Relaxed crystal structures

Co3O4 (I222), relaxed in r2SCAN+U:
{"group": "I222", "cell": {"a": 4.29, "b": 4.637, "c": 9.092}, "sites": [["Co", "2a", 0, 0, 0], ["Co", "4j", 0, 0.5, 0.2314], ["O", "8k", 0.2317, 0.2235, 0.8566]]}

Co3O4 (Fdd2), relaxed in r2SCAN+U:
{"group": "Fdd2", "cell": {"a": 9.683, "b": 10.03, "c": 6.912}, "sites": [["Co", "8a", 0, 0, 0], ["Co", "16b", 0.0765, 0.1921, 0.6407], ["O", "16b", 0.1027, 0.3697, 0.6498], ["O", "16b", 0.1146, 0.3381, 0.0865]]}
